Monoclinic Mn2Fe2Ge2N from first principles

Mn2Fe2Ge2N was derived from Ca2Fe2Ge2N (C2/m; itself a constructed crystal) by replacing Ca by Mn.

How was it computed?
The geometry is from PBEsol (VASP, 520 eV cutoff) under symmetry constraints. Single-point runs followed with r2SCAN (GPAW) and MS-PBEl (VASP). Values from the machine-learned potential MACE-MPA-0 follow a separate relaxation.

Computing times, on virtual CPUs of a shared Intel Xeon server
Method | k-points | One run
PBEsol (VASP) | 11×11×7 | not given
r2SCAN (GPAW) | 11×11×7 | 40 min on 8 CPUs
MS-PBEl (VASP) | 11×11×7 | not given
MACE-MPA-0 | n/a | under 1 s on 1 CPU
PBEsol+DMFT (w2dynamics) | 12×8×12 | not given
One run is the wall time to compute the 7-atom cell from scratch, at fixed geometry with those k-points, plus any analysis of its bands, orbitals and charges, which differs between methods. DMFT's k-points and times are for primitive cells, which can have fewer atoms, and one run covers its bands and all the iterations of its loop.

The cell's proportions changed by 91% as it relaxed. The formation energy's elemental references include antiferromagnetic fcc Mn. MS-PBEl is a meta-GGA “made simple”, meant for molecules on metals. The density of states is a broadened average over interpolated bands, and can be 20% or more from the value at the Fermi level itself. The spins were started parallel, and another order may lie lower.

Where are the atoms?
The crystal is monoclinic (C2/m). Its primitive cell in extended XYZ format, in Å:
7
Lattice="5.4881 -1.3726 1.6027 5.4881 1.3726 1.6027 -2.8296 0 4.2451" pbc="T T T"
N 0 0 0
Mn 3.336 0 4.775
Mn 4.811 0 2.675
Fe 1.611 0 1.004
Fe 6.535 0 6.446
Ge 0.028 0 3.092
Ge 8.119 0 4.358

What is known of its stability?
At 0 K, MACE-MPA-0 finds no imaginary vibration in a supercell of 56 atoms.

What does the calculation predict?
Formation energy (eV/atom): PBEsol gives −0.192, MACE-MPA-0 gives −0.078
Spin moment per atom (μB): PBEsol gives 0.60, r2SCAN gives 1.17, MS-PBEl gives 1.07
Volume per atom (Å³): PBEsol gives 10.91, MACE-MPA-0 gives 11.51
Bulk modulus (GPa): MACE-MPA-0 gives 96
Density of states at E_F (states/eV per atom): PBEsol gives 0.90, r2SCAN gives 0.55, MS-PBEl gives 0.66

It has no band gap in PBEsol, and the states at the Fermi level are mainly Fe d and Mn d. In GPAW, PBEsol gives a formation energy of −0.148 eV/atom. Dynamical mean-field theory (PBEsol+DMFT in w2dynamics; U = 7.2 eV and J = 0.82 eV on Fe d; U = 6.8 eV and J = 0.76 eV on Mn d; a static U of 6 eV on N p) describes the paramagnet at 600 K. Such results depend on U and J, and some true Mott insulators stay metals. The paramagnet is a metal whose quasiparticles are damped, so its mass enhancement is rough. It has a mass enhancement of 2.3 and unscreened d moments of up to 1.0 μB.